Computed properties of CdFe4P4S (I4/mmm)

This crystal was modelled from CdTi4P4S (I4/mmm; itself a randomly generated crystal) by replacing Ti by Fe.

We optimised the atoms and lattice with plane-wave PBEsol in VASP, keeping the symmetry. We then ran r2SCAN (VASP) on the result. For comparison we relaxed it with the machine-learned potential MACE-MPA-0.

Computing times, on virtual CPUs of a shared server
Method | k-points | One run
PBEsol (VASP) | 7×7×7 | 3.3 min on 6 CPUs
r2SCAN (VASP) | 7×7×7 | 6.1 min on 6 CPUs
MACE-MPA-0 | n/a | under 1 s on 1 CPU
One run is the wall time to compute the 10-atom cell from scratch, at fixed geometry with those k-points, plus any analysis of its bands, orbitals and charges, which differs between methods.

A machine-learned potential finds that this structure, once disturbed, distorts and gains at least 291 meV per atom. The density of states is a broadened average over interpolated bands, and can be 20% or more from the value at the Fermi level itself. The formation energy's elemental references include orthorhombic P and the S8 molecule. The spins were started parallel, and another order may lie lower.

data_CdFe4P4S
_symmetry_space_group_name_H-M 'I4/mmm'
_symmetry_Int_Tables_number 139
_cell_length_a 8.709
_cell_length_b 8.709
_cell_length_c 4.518
_cell_angle_alpha 90
_cell_angle_beta 90
_cell_angle_gamma 90
loop_
_atom_site_label
_atom_site_fract_x
_atom_site_fract_y
_atom_site_fract_z
P1 0.197 0.5 0
S1 0 0 0
Fe1 0 0.3507 0
Cd1 0 0 0.5

At 0 K, MACE-MPA-0 finds it unstable, with imaginary vibration at the zone centre (down to 221i cm⁻¹). In PBEsol it is unstable against its elements.

Formation energy (eV/atom): PBEsol gives 0.130, MACE-MPA-0 gives 0.098
Spin moment per atom (μB): PBEsol gives 0.33, r2SCAN gives 0.85
Volume per atom (Å³): PBEsol gives 17.13, MACE-MPA-0 gives 17.95
Bulk modulus (GPa): MACE-MPA-0 gives 48
Density of states at E_F (states/eV per atom): PBEsol gives 0.71, r2SCAN gives 0.79

It has no band gap in PBEsol, and the states at the Fermi level are mainly Fe d.